Relaxed structures from a DFT study of the Si vacancy at the Si core of the basal 90° Shockley partial in SiC (P63mc)

They can include metastable forms and reference structures, such as a clean host or a free molecule. Learned potentials proposed many of the starting structures, and made any amorphous part.

The defect in the dipole's cell (C448Si447, charge +2), relaxed in r2SCAN:
895
Lattice="19.5527 -20.1928 -1.5565 17.7566 20.1928 1.5522 0 0 12.3107" pbc="T T T"
Si 8.974 -2.382 -0.185
C 8.888 -5.497 -0.064
C 17.55 -17.966 -0.015
Si 19.351 -17.343 -0.009
C 19.44 -15.451 -0.01
Si 15.935 -14.788 -0.01
Si 21.233 -14.828 -0.011
C 15.966 -12.901 -0.011
C 21.276 -12.926 -0.013
Si 14.207 -12.263 -0.014
Si 19.507 -12.29 -0.012
Si 24.849 -12.321 -0.019
C 14.205 -10.393 -0.014
C 19.519 -10.397 -0.011
C 24.863 -10.408 -0.014
Si 12.431 -9.777 -0.017
Si 17.742 -9.765 -0.012
Si 23.082 -9.766 -0.011
Si 28.432 -9.777 -0.016
C 12.414 -7.906 -0.02
C 17.724 -7.871 -0.01
C 23.077 -7.852 -0.008
C 28.44 -7.847 -0.01
Si 8.882 -7.344 -0.038
Si 14.174 -7.275 -0.013
Si 19.493 -7.244 -0.008
Si 24.859 -7.217 -0.008
Si 30.232 -7.224 -0.011
C 14.135 -5.399 -0.008
C 19.445 -5.351 -0.005
C 24.839 -5.3 -0.004
C 30.254 -5.304 -0.009
Si 10.645 -4.881 -0.019
Si 5.402 -4.808 -0.021
Si 15.88 -4.745 -0.004
Si 21.21 -4.715 -0.007
Si 32.071 -4.7 -0.006
Si 26.631 -4.648 0.01
C 10.654 -3.051 -0.007
C 5.48 -2.923 -0.018
C 15.787 -2.854 0.004
C 21.11 -2.814 -0.009
C 32.14 -2.787 -0.004
C 26.606 -2.705 0.038
Si 13.997 -2.252 0.006
Si 3.777 -2.237 0.012
Si 19.286 -2.204 -0.002
Si 24.74 -2.159 0.005
Si 30.358 -2.142 -0.011
C 13.802 -0.364 0.031
C 19.1 -0.315 -0.001
C 35.965 -0.303 -0.005
C 4.038 -0.346 0.073
Si 5.922 0.242 0.125
Si 12.001 0.23 0.074
Si 27.535 0.592 0.178
Si 9.408 0.205 1.204
C 8.067 -3.023 1.362
C 8.971 2.094 1.414
C 20.208 -17.981 1.535
Si 22.024 -17.366 1.538
C 22.108 -15.47 1.53
C 16.795 -15.431 1.527
Si 23.912 -14.858 1.523
Si 18.577 -14.808 1.528
C 13.325 -12.869 1.526
C 18.618 -12.913 1.527
C 23.948 -12.946 1.522
Si 16.855 -12.276 1.527
Si 22.173 -12.303 1.526
C 11.55 -10.396 1.522
C 16.859 -10.394 1.526
C 22.188 -10.401 1.527
C 27.538 -10.42 1.523
Si 9.774 -9.792 1.519
Si 15.086 -9.768 1.525
Si 20.407 -9.766 1.529
Si 25.758 -9.771 1.526
C 9.766 -7.931 1.508
C 15.066 -7.886 1.525
C 20.394 -7.864 1.531
C 25.76 -7.845 1.53
Si 11.531 -7.314 1.524
Si 16.828 -7.253 1.529
Si 22.169 -7.235 1.531
Si 27.546 -7.21 1.531
C 6.252 -5.45 1.515
C 11.511 -5.456 1.53
C 16.781 -5.367 1.534
C 22.128 -5.333 1.533
C 27.55 -5.283 1.539
Si 8.026 -4.871 1.456
Si 13.245 -4.781 1.531
Si 18.535 -4.727 1.534
Si 23.901 -4.693 1.528
Si 29.368 -4.669 1.536
C 2.871 -2.868 1.543
C 13.175 -2.891 1.544
C 18.433 -2.83 1.538
C 23.811 -2.781 1.52
C 29.416 -2.749 1.543
Si 6.366 -2.356 1.527
Si 11.399 -2.308 1.528
Si 16.625 -2.216 1.545
Si 21.97 -2.188 1.527
Si 33.094 -2.178 1.535
C 21.771 -0.293 1.515
C 33.306 -0.28 1.511
Si 19.934 0.332 1.531
Si 35.127 0.338 1.53
Si 29.922 0.445 1.544
Si 24.959 0.537 1.539
C 19.759 2.219 1.539
Si 5.172 2.792 1.546
Si 10.759 2.754 1.517
Si 16.172 2.821 1.547
Si 21.493 2.874 1.537
Si 31.854 2.912 1.545
C 5.241 4.692 1.537
C 10.692 4.656 1.532
C 16.082 4.71 1.543
C 21.415 4.749 1.539
C 31.913 4.789 1.542
Si 7.052 5.299 1.509
Si 12.475 5.311 1.541
Si 17.849 5.355 1.542
Si 23.158 5.41 1.538
Si 28.429 5.481 1.542
C 7.074 7.221 1.527
C 12.447 7.222 1.541
C 17.806 7.249 1.542
C 23.127 7.284 1.539
C 28.426 7.337 1.538
Si 10.655 7.844 1.538
Si 16.017 7.868 1.543
Si 21.347 7.892 1.54
Si 26.653 7.936 1.538
C 10.658 9.764 1.542
C 16.008 9.764 1.544
C 21.33 9.767 1.54
C 26.645 9.79 1.533
Si 14.229 10.399 1.544
Si 19.558 10.398 1.542
Si 24.867 10.393 1.536
C 14.245 12.309 1.547
C 19.568 12.289 1.544
C 24.865 12.258 1.533
Si 16.035 12.929 1.547
Si 21.343 12.903 1.541
C 16.081 14.826 1.55
C 21.381 14.784 1.543
Si 27.612 -2.13 1.579
C 11.163 -0.419 1.595
C 1.316 -0.317 1.554
C 16.425 -0.33 1.562
Si 3.133 0.301 1.57
Si 14.59 0.286 1.586
C 3.337 2.191 1.552
C 14.402 2.177 1.552
C 24.963 2.341 1.558
C 30.066 2.314 1.555
Si 26.694 3.011 1.59
C 26.668 4.852 1.556
Si 17.879 15.451 1.55
C 17.98 17.349 1.557
Si 16.23 17.994 1.555
C 27.943 -0.219 1.73
C 6.737 -0.521 1.76
C 8.273 -0.524 2.472
Si 8.805 -2.353 2.906
Si 8.882 -7.33 3.043
C 8.877 -5.472 3.019
Si 10.618 -4.824 3.05
C 24.38 -0.267 3.042
C 30.735 -0.243 3.037
Si 7.939 2.715 2.973
C 7.952 4.636 3.027
C 17.548 -17.964 3.07
Si 19.348 -17.342 3.072
C 19.439 -15.45 3.069
Si 15.947 -14.773 3.067
Si 21.232 -14.827 3.068
C 15.974 -12.891 3.066
C 21.275 -12.925 3.065
Si 14.21 -12.263 3.067
Si 19.507 -12.29 3.067
Si 24.85 -12.323 3.059
C 14.208 -10.394 3.065
C 19.518 -10.397 3.067
C 24.864 -10.409 3.064
Si 12.434 -9.782 3.062
Si 17.742 -9.765 3.067
Si 23.081 -9.768 3.067
Si 28.432 -9.776 3.064
C 12.421 -7.916 3.058
C 17.723 -7.871 3.068
C 23.074 -7.854 3.07
C 28.439 -7.844 3.071
Si 14.176 -7.276 3.063
Si 19.492 -7.244 3.07
Si 24.855 -7.219 3.069
Si 30.229 -7.218 3.075
C 14.139 -5.4 3.065
C 19.445 -5.35 3.073
C 24.828 -5.302 3.07
C 30.249 -5.292 3.085
Si 5.403 -4.814 3.065
Si 15.881 -4.743 3.073
Si 21.208 -4.714 3.072
Si 26.615 -4.655 3.067
Si 32.073 -4.701 3.077
C 5.485 -2.937 3.074
C 10.575 -2.931 3.058
C 15.785 -2.849 3.082
C 21.109 -2.811 3.072
C 32.148 -2.797 3.083
C 26.557 -2.717 3.058
Si 3.772 -2.247 3.082
Si 13.989 -2.245 3.088
Si 19.286 -2.201 3.077
Si 24.682 -2.165 3.054
Si 30.377 -2.127 3.08
C 13.72 -0.364 3.143
C 3.955 -0.35 3.113
C 19.104 -0.313 3.078
C 35.961 -0.301 3.083
Si 5.755 0.239 3.149
Si 0.477 0.321 3.098
Si 17.28 0.313 3.089
Si 22.533 0.367 3.071
Si 32.522 0.372 3.062
C 6.059 2.128 3.069
C 11.674 2.119 3.088
C 17.097 2.203 3.084
C 22.376 2.247 3.082
C 32.689 2.26 3.076
C 27.538 2.407 3.127
Si 13.466 2.78 3.092
Si 18.848 2.844 3.081
Si 24.084 2.942 3.109
Si 34.472 2.875 3.078
Si 29.286 3.035 3.095
C 13.387 4.678 3.082
C 18.759 4.728 3.08
C 24.045 4.799 3.085
C 29.301 4.873 3.077
Si 9.759 5.272 3.066
Si 15.166 5.333 3.083
Si 20.512 5.377 3.08
Si 25.788 5.47 3.087
Si 31.073 5.456 3.081
C 9.758 7.201 3.076
C 15.128 7.236 3.082
C 20.472 7.262 3.079
C 25.773 7.325 3.077
Si 7.976 7.851 3.07
Si 13.336 7.855 3.082
Si 18.688 7.879 3.08
Si 23.997 7.915 3.078
Si 29.313 7.939 3.077
C 13.333 9.763 3.084
C 18.673 9.765 3.081
C 23.983 9.776 3.076
Si 11.553 10.408 3.083
Si 16.898 10.399 3.083
Si 22.21 10.397 3.079
C 11.565 12.334 3.088
C 16.913 12.298 3.085
C 22.214 12.275 3.079
Si 13.362 12.945 3.087
Si 18.695 12.92 3.084
Si 23.987 12.876 3.072
C 18.742 14.81 3.088
C 13.399 14.85 3.09
Si 20.529 15.43 3.085
Si 15.21 15.466 3.091
C 15.302 17.367 3.094
Si 18.892 17.98 3.097
Si 11.831 0.221 3.19
Si 27.838 0.608 3.416
Si 8.336 0.213 4.295
C 8.053 -3.002 4.497
Si 29.938 0.564 4.522
C 8.796 2.079 4.504
C 20.203 -17.98 4.613
Si 22.02 -17.363 4.614
C 22.106 -15.469 4.606
C 16.792 -15.433 4.607
Si 23.91 -14.857 4.599
Si 18.574 -14.81 4.609
C 13.324 -12.874 4.604
C 18.617 -12.914 4.606
C 23.947 -12.946 4.598
Si 16.855 -12.277 4.607
Si 22.172 -12.303 4.604
C 11.551 -10.397 4.6
C 16.859 -10.394 4.607
C 22.187 -10.401 4.606
C 27.537 -10.42 4.599
Si 9.774 -9.795 4.594
Si 15.086 -9.766 4.604
Si 20.407 -9.766 4.607
Si 25.758 -9.77 4.603
C 9.766 -7.934 4.581
C 15.066 -7.883 4.604
C 20.393 -7.863 4.609
C 25.757 -7.843 4.608
Si 11.53 -7.312 4.588
Si 16.828 -7.253 4.608
Si 22.168 -7.234 4.609
Si 27.541 -7.202 4.609
C 6.253 -5.457 4.597
C 11.51 -5.45 4.582
C 16.781 -5.366 4.611
C 22.128 -5.331 4.612
C 27.528 -5.265 4.616
Si 8.018 -4.862 4.556
Si 13.252 -4.792 4.605
Si 18.535 -4.726 4.614
Si 23.903 -4.691 4.613
Si 29.326 -4.623 4.611
C 2.874 -2.862 4.623
C 13.189 -2.913 4.616
C 18.435 -2.83 4.618
C 23.818 -2.776 4.612
C 29.309 -2.633 4.609
Si 11.419 -2.361 4.628
Si 6.369 -2.297 4.61
Si 16.628 -2.216 4.621
Si 21.968 -2.187 4.616
Si 33.095 -2.175 4.618
Si 27.373 -2.103 4.642
C 1.328 -0.316 4.648
C 16.44 -0.329 4.629
C 21.753 -0.297 4.62
C 33.297 -0.278 4.623
Si 14.616 0.288 4.644
Si 19.925 0.331 4.624
Si 35.119 0.341 4.626
Si 25.104 0.406 4.601
C 3.35 2.186 4.638
C 14.417 2.18 4.626
C 19.748 2.218 4.623
C 24.974 2.291 4.617
C 30.139 2.407 4.612
Si 10.689 2.681 4.601
Si 5.192 2.777 4.63
Si 16.18 2.824 4.624
Si 21.481 2.872 4.625
Si 26.67 3.028 4.632
Si 31.89 2.952 4.618
C 10.659 4.615 4.612
C 5.247 4.682 4.617
C 16.087 4.711 4.621
C 21.41 4.75 4.62
C 31.936 4.819 4.616
C 26.663 4.866 4.623
Si 7.059 5.286 4.589
Si 12.458 5.29 4.618
Si 17.852 5.356 4.621
Si 23.151 5.419 4.623
Si 28.429 5.479 4.622
C 7.076 7.213 4.605
C 12.439 7.211 4.619
C 17.808 7.25 4.62
C 23.123 7.289 4.617
C 28.427 7.337 4.617
Si 10.653 7.845 4.616
Si 16.018 7.869 4.62
Si 21.345 7.894 4.619
Si 26.653 7.936 4.616
C 10.657 9.764 4.62
C 16.008 9.764 4.621
C 21.329 9.768 4.618
C 26.644 9.789 4.609
Si 14.229 10.401 4.622
Si 19.557 10.399 4.62
Si 24.868 10.396 4.613
C 14.246 12.31 4.625
C 19.567 12.288 4.622
C 24.866 12.263 4.61
Si 16.035 12.93 4.625
Si 21.342 12.903 4.62
C 16.082 14.827 4.628
C 21.38 14.783 4.622
Si 17.88 15.452 4.628
C 17.981 17.352 4.636
Si 16.23 17.995 4.635
C 6.587 -0.402 4.69
C 26.823 -0.26 4.653
Si 3.159 0.297 4.671
C 11.034 -0.532 4.839
C 9.487 -0.552 5.513
Si 8.974 -2.382 5.971
C 19.437 -15.453 6.148
Si 15.929 -14.791 6.143
Si 21.231 -14.829 6.147
C 15.966 -12.902 6.143
C 21.275 -12.926 6.144
Si 14.207 -12.263 6.143
Si 19.506 -12.291 6.145
Si 24.848 -12.321 6.137
C 14.205 -10.392 6.141
C 19.518 -10.398 6.146
C 24.862 -10.408 6.142
Si 12.431 -9.777 6.139
Si 17.742 -9.765 6.146
Si 23.08 -9.768 6.145
Si 28.431 -9.775 6.139
C 12.414 -7.906 6.135
C 17.723 -7.871 6.147
C 23.073 -7.855 6.148
C 28.438 -7.843 6.145
Si 8.882 -7.344 6.118
Si 14.174 -7.275 6.143
Si 19.492 -7.244 6.148
Si 24.853 -7.22 6.148
Si 30.228 -7.216 6.14
C 8.889 -5.497 6.092
C 14.136 -5.399 6.148
C 30.245 -5.29 6.137
Si 10.645 -4.881 6.137
Si 5.402 -4.808 6.134
Si 32.063 -4.69 6.145
C 10.655 -3.051 6.148
C 5.48 -2.922 6.138
C 32.124 -2.778 6.142
Si 30.337 -2.101 6.142
C 30.567 -0.2 6.138
C 11.701 2.12 6.144
C 27.528 2.393 6.143
Si 7.951 2.718 6.092
Si 24.098 2.934 6.149
C 7.955 4.639 6.127
Si 9.759 5.275 6.146
Si 7.976 7.851 6.147
C 17.54 -17.967 6.151
Si 19.344 -17.345 6.152
C 19.445 -5.35 6.152
C 24.825 -5.306 6.154
Si 15.881 -4.745 6.152
Si 21.209 -4.714 6.154
Si 26.609 -4.655 6.17
C 15.789 -2.853 6.16
C 21.11 -2.812 6.159
C 26.544 -2.729 6.202
Si 13.998 -2.252 6.162
Si 3.777 -2.237 6.168
Si 19.286 -2.201 6.161
Si 24.676 -2.154 6.174
C 13.804 -0.364 6.187
C 4.037 -0.346 6.229
C 19.099 -0.313 6.171
C 24.366 -0.261 6.163
C 35.955 -0.301 6.166
Si 12.002 0.229 6.23
Si 0.464 0.323 6.176
Si 17.269 0.312 6.176
Si 22.555 0.365 6.172
Si 32.439 0.383 6.152
Si 27.38 0.585 6.177
C 6.091 2.138 6.186
C 17.094 2.203 6.168
C 22.382 2.247 6.158
C 32.673 2.262 6.16
Si 13.478 2.792 6.156
Si 18.847 2.842 6.166
Si 34.46 2.872 6.163
Si 29.284 2.997 6.155
C 13.392 4.685 6.157
C 18.758 4.727 6.161
C 24.047 4.797 6.153
C 29.295 4.85 6.156
Si 15.169 5.336 6.158
Si 20.513 5.376 6.161
Si 31.067 5.447 6.157
Si 25.789 5.471 6.163
C 9.758 7.203 6.153
C 15.13 7.237 6.159
C 20.472 7.261 6.159
C 25.771 7.33 6.153
Si 13.337 7.854 6.157
Si 18.688 7.879 6.16
Si 23.998 7.916 6.156
Si 29.313 7.937 6.157
C 13.334 9.762 6.159
C 18.674 9.765 6.16
C 23.983 9.778 6.153
Si 11.554 10.406 6.159
Si 16.898 10.399 6.161
Si 22.21 10.397 6.157
C 11.568 12.329 6.164
C 16.914 12.299 6.164
C 22.214 12.274 6.157
Si 13.363 12.945 6.166
Si 18.695 12.921 6.162
Si 23.988 12.873 6.152
C 13.401 14.85 6.17
C 18.742 14.812 6.166
Si 20.53 15.433 6.164
Si 15.21 15.466 6.169
C 15.303 17.368 6.173
Si 18.893 17.981 6.178
Si 5.922 0.242 6.28
Si 9.409 0.205 7.359
C 8.068 -3.023 7.517
Si 8.027 -4.871 7.612
C 27.974 -0.288 7.559
Si 25.156 0.521 7.649
C 8.971 2.094 7.569
C 20.206 -17.983 7.692
Si 22.023 -17.367 7.694
C 22.107 -15.471 7.686
C 16.782 -15.438 7.684
Si 23.911 -14.859 7.679
Si 18.568 -14.812 7.685
C 13.327 -12.874 7.681
C 18.614 -12.916 7.684
C 23.947 -12.947 7.678
Si 16.85 -12.282 7.683
Si 22.173 -12.303 7.682
C 11.551 -10.398 7.677
C 16.858 -10.398 7.683
C 22.188 -10.401 7.684
C 27.538 -10.42 7.677
Si 9.774 -9.795 7.674
Si 15.085 -9.769 7.681
Si 20.407 -9.767 7.685
Si 25.758 -9.77 7.681
C 9.766 -7.933 7.664
C 15.066 -7.887 7.681
C 20.394 -7.864 7.687
C 25.759 -7.845 7.685
Si 11.531 -7.316 7.68
Si 16.827 -7.254 7.685
Si 22.169 -7.235 7.687
Si 27.544 -7.207 7.688
C 6.252 -5.451 7.671
C 11.511 -5.456 7.685
C 16.781 -5.367 7.69
C 22.128 -5.334 7.692
C 27.547 -5.281 7.694
Si 13.245 -4.781 7.686
Si 18.535 -4.727 7.692
Si 23.902 -4.691 7.696
Si 29.363 -4.664 7.688
C 2.871 -2.868 7.699
C 13.175 -2.892 7.699
C 18.433 -2.831 7.699
C 23.811 -2.784 7.708
C 29.408 -2.752 7.689
Si 6.366 -2.356 7.683
Si 11.399 -2.308 7.683
Si 16.625 -2.216 7.703
Si 21.972 -2.186 7.704
Si 33.076 -2.174 7.689
Si 27.602 -2.109 7.691
C 1.316 -0.317 7.711
C 16.425 -0.33 7.723
C 21.772 -0.295 7.718
C 33.26 -0.277 7.697
Si 3.133 0.301 7.726
Si 14.59 0.286 7.744
Si 19.943 0.33 7.712
Si 35.101 0.339 7.701
Si 29.74 0.457 7.72
C 3.336 2.191 7.709
C 14.402 2.177 7.709
C 19.762 2.218 7.704
C 24.979 2.34 7.682
C 30.049 2.312 7.695
Si 5.172 2.792 7.702
Si 10.759 2.754 7.672
Si 16.172 2.821 7.706
Si 21.5 2.87 7.702
Si 31.825 2.906 7.696
Si 26.721 3 7.747
C 5.24 4.692 7.692
C 10.692 4.656 7.687
C 16.082 4.71 7.7
C 21.417 4.748 7.7
C 31.91 4.787 7.694
C 26.668 4.863 7.68
Si 7.052 5.299 7.665
Si 12.475 5.311 7.696
Si 17.85 5.355 7.7
Si 23.163 5.409 7.699
Si 28.43 5.474 7.7
C 7.074 7.221 7.682
C 12.447 7.222 7.697
C 17.806 7.249 7.698
C 23.128 7.284 7.696
C 28.429 7.335 7.693
Si 10.655 7.845 7.694
Si 16.017 7.869 7.699
Si 21.349 7.891 7.697
Si 26.656 7.931 7.693
C 10.657 9.764 7.697
C 16.008 9.764 7.7
C 21.331 9.767 7.696
C 26.645 9.788 7.688
Si 14.229 10.399 7.7
Si 19.558 10.398 7.698
Si 24.868 10.392 7.691
C 14.246 12.309 7.703
C 19.568 12.289 7.7
C 24.865 12.257 7.688
Si 16.035 12.93 7.703
Si 21.344 12.903 7.697
C 16.081 14.827 7.707
C 21.382 14.784 7.699
Si 17.879 15.452 7.706
C 17.978 17.35 7.714
Si 16.227 17.995 7.713
C 11.163 -0.419 7.75
C 6.738 -0.521 7.915
C 8.274 -0.524 8.627
Si 8.805 -2.354 9.061
Si 7.94 2.715 9.128
C 17.537 -17.968 9.222
Si 19.342 -17.344 9.226
C 19.435 -15.453 9.223
Si 15.927 -14.792 9.222
Si 21.229 -14.828 9.223
C 15.965 -12.905 9.223
C 21.274 -12.926 9.221
Si 14.206 -12.267 9.22
Si 19.505 -12.292 9.222
Si 24.851 -12.323 9.214
C 14.207 -10.397 9.221
C 19.518 -10.398 9.223
C 24.864 -10.41 9.22
Si 12.433 -9.783 9.216
Si 17.741 -9.767 9.222
Si 23.083 -9.767 9.222
Si 28.432 -9.776 9.218
C 12.42 -7.917 9.213
C 17.723 -7.873 9.224
C 23.079 -7.851 9.225
C 28.439 -7.846 9.225
Si 8.882 -7.331 9.198
Si 14.176 -7.277 9.218
Si 19.492 -7.245 9.226
Si 24.861 -7.215 9.225
Si 30.23 -7.223 9.226
C 8.877 -5.473 9.174
C 14.138 -5.4 9.221
C 19.445 -5.352 9.23
C 24.842 -5.295 9.229
C 30.251 -5.304 9.232
Si 5.403 -4.814 9.22
Si 10.618 -4.825 9.205
Si 15.88 -4.744 9.228
Si 21.21 -4.715 9.231
Si 32.067 -4.698 9.228
Si 26.634 -4.636 9.23
C 5.486 -2.937 9.229
C 10.575 -2.931 9.213
C 15.783 -2.85 9.237
C 21.111 -2.815 9.239
C 32.134 -2.787 9.233
C 26.612 -2.685 9.234
Si 3.772 -2.247 9.237
Si 13.988 -2.245 9.243
Si 19.288 -2.204 9.239
Si 24.742 -2.148 9.22
Si 30.35 -2.136 9.232
C 19.106 -0.316 9.246
C 24.568 -0.251 9.213
C 35.957 -0.303 9.238
C 30.557 -0.235 9.237
Si 22.643 0.37 9.234
Si 32.425 0.375 9.237
C 6.06 2.128 9.224
C 11.673 2.119 9.244
C 17.1 2.203 9.243
C 22.413 2.246 9.238
C 32.647 2.252 9.237
C 27.519 2.429 9.227
Si 13.465 2.781 9.248
Si 18.852 2.844 9.239
Si 24.132 2.927 9.245
Si 34.445 2.868 9.237
Si 29.202 2.984 9.222
C 7.952 4.636 9.182
C 13.386 4.678 9.237
C 18.761 4.728 9.238
C 24.061 4.792 9.239
C 29.306 4.856 9.232
Si 9.759 5.272 9.221
Si 15.165 5.333 9.239
Si 20.516 5.376 9.236
Si 31.06 5.444 9.232
Si 25.809 5.455 9.237
C 9.758 7.201 9.231
C 15.128 7.236 9.238
C 20.473 7.261 9.236
C 25.779 7.318 9.234
Si 7.976 7.851 9.225
Si 13.336 7.855 9.238
Si 18.689 7.879 9.236
Si 24.003 7.91 9.233
Si 29.315 7.934 9.232
C 13.333 9.763 9.239
C 18.674 9.765 9.237
C 23.985 9.774 9.231
Si 11.553 10.409 9.236
Si 16.898 10.399 9.238
Si 22.212 10.395 9.234
C 11.564 12.335 9.238
C 16.914 12.299 9.241
C 22.215 12.274 9.235
Si 13.36 12.948 9.24
Si 18.695 12.92 9.24
Si 23.988 12.875 9.227
C 18.742 14.81 9.243
C 13.395 14.855 9.242
Si 20.529 15.43 9.241
Si 15.205 15.469 9.244
C 15.291 17.372 9.248
C 3.957 -0.35 9.268
C 13.717 -0.364 9.298
Si 5.756 0.239 9.304
Si 11.83 0.221 9.345
Si 0.474 0.32 9.253
Si 17.281 0.312 9.251
Si 18.891 17.98 9.253
Si 8.337 0.213 10.451
Si 9.774 -9.795 10.748
C 9.767 -7.935 10.737
Si 11.53 -7.313 10.743
C 11.509 -5.45 10.737
Si 8.018 -4.862 10.711
C 8.053 -3.002 10.652
Si 25.458 0.466 10.695
Si 29.732 0.492 10.726
C 8.796 2.079 10.659
Si 26.731 2.997 10.723
Si 7.059 5.286 10.744
C 20.205 -17.981 10.763
Si 22.021 -17.363 10.767
C 22.106 -15.469 10.76
C 16.785 -15.437 10.761
Si 23.911 -14.857 10.753
Si 18.571 -14.812 10.762
C 13.322 -12.88 10.76
C 18.614 -12.916 10.761
C 23.947 -12.946 10.753
Si 16.851 -12.281 10.76
Si 22.173 -12.303 10.758
C 11.551 -10.398 10.756
C 16.858 -10.397 10.761
C 22.189 -10.4 10.761
C 27.538 -10.421 10.755
Si 15.085 -9.767 10.759
Si 20.408 -9.766 10.761
Si 25.759 -9.77 10.758
C 15.065 -7.885 10.759
C 20.396 -7.862 10.764
C 25.76 -7.844 10.763
Si 16.827 -7.254 10.762
Si 22.173 -7.232 10.764
Si 27.544 -7.205 10.764
C 6.253 -5.457 10.752
C 16.779 -5.368 10.767
C 22.137 -5.328 10.767
C 27.541 -5.271 10.772
Si 13.251 -4.792 10.76
Si 18.533 -4.728 10.768
Si 23.916 -4.684 10.767
Si 29.347 -4.651 10.768
C 2.874 -2.863 10.778
C 13.188 -2.913 10.771
C 18.429 -2.834 10.773
C 23.85 -2.768 10.769
C 29.366 -2.707 10.772
Si 11.418 -2.361 10.783
Si 6.37 -2.297 10.765
Si 16.625 -2.218 10.776
Si 21.994 -2.193 10.77
Si 33.089 -2.178 10.767
Si 27.524 -2.08 10.798
C 6.587 -0.402 10.846
C 1.333 -0.318 10.799
C 16.434 -0.331 10.784
C 21.813 -0.301 10.764
C 33.277 -0.282 10.762
Si 3.162 0.296 10.824
Si 14.613 0.288 10.799
Si 19.95 0.332 10.775
Si 35.109 0.338 10.772
C 3.351 2.185 10.792
C 14.417 2.18 10.781
C 19.766 2.218 10.777
C 25.026 2.299 10.773
C 30.033 2.328 10.773
Si 10.688 2.681 10.756
Si 5.193 2.777 10.785
Si 16.18 2.824 10.779
Si 21.503 2.871 10.769
Si 31.822 2.91 10.77
C 10.658 4.615 10.767
C 5.248 4.682 10.772
C 16.086 4.712 10.776
C 21.419 4.748 10.774
C 31.905 4.787 10.774
C 26.679 4.858 10.792
Si 12.457 5.291 10.773
Si 17.851 5.357 10.775
Si 23.164 5.413 10.771
Si 28.434 5.471 10.766
C 7.077 7.213 10.76
C 12.439 7.211 10.774
C 17.807 7.25 10.775
C 23.128 7.285 10.773
C 28.432 7.333 10.773
Si 10.653 7.845 10.77
Si 16.018 7.869 10.775
Si 21.348 7.892 10.773
Si 26.657 7.928 10.772
C 10.658 9.765 10.774
C 16.008 9.765 10.776
C 21.331 9.767 10.773
C 26.645 9.784 10.766
Si 14.229 10.401 10.776
Si 19.558 10.398 10.775
Si 24.87 10.394 10.768
C 14.245 12.312 10.778
C 19.568 12.288 10.778
C 24.866 12.261 10.765
Si 16.034 12.931 10.779
Si 21.343 12.902 10.775
C 16.08 14.829 10.782
C 21.381 14.782 10.777
Si 17.879 15.452 10.783
C 17.978 17.352 10.79
Si 16.225 17.995 10.788
C 27.442 -0.205 10.922
C 11.033 -0.532 10.994
C 9.487 -0.552 11.669
Si 7.951 2.718 12.247
C 24.577 -0.249 12.26
C 30.558 -0.232 12.266
Si 0.47 0.322 12.324
Si 17.269 0.312 12.323
Si 22.603 0.38 12.291
Si 32.452 0.376 12.289
C 6.091 2.138 12.341
C 11.7 2.12 12.299
C 17.096 2.203 12.319
C 22.406 2.251 12.31
C 32.654 2.254 12.307
Si 13.477 2.793 12.311
Si 18.85 2.843 12.314
Si 24.123 2.935 12.282
Si 34.453 2.869 12.311
Si 29.269 2.995 12.324
C 7.956 4.639 12.282
C 13.391 4.685 12.312
C 18.759 4.727 12.313
C 24.057 4.793 12.311
C 29.29 4.843 12.318
Si 9.76 5.275 12.301
Si 15.169 5.336 12.313
Si 20.514 5.376 12.311
Si 31.062 5.44 12.313
Si 25.801 5.461 12.314
C 9.759 7.203 12.308
C 15.13 7.237 12.314
C 20.473 7.261 12.312
C 25.776 7.322 12.315
Si 7.976 7.851 12.302
Si 13.337 7.854 12.312
Si 18.688 7.879 12.314
Si 24.001 7.913 12.311
Si 29.313 7.937 12.309
C 13.334 9.761 12.314
C 18.674 9.765 12.314
C 23.985 9.775 12.308
Si 11.554 10.405 12.314
Si 16.898 10.399 12.316
Si 22.211 10.395 12.311
C 11.569 12.326 12.318
C 16.913 12.299 12.318
C 22.215 12.273 12.312
Si 13.362 12.945 12.319
Si 18.695 12.92 12.317
Si 23.989 12.872 12.306
C 18.742 14.811 12.32
C 13.4 14.851 12.322
Si 20.53 15.432 12.319
Si 15.209 15.467 12.322
C 15.299 17.369 12.327
Si 18.894 17.98 12.332
C 27.51 2.388 12.36
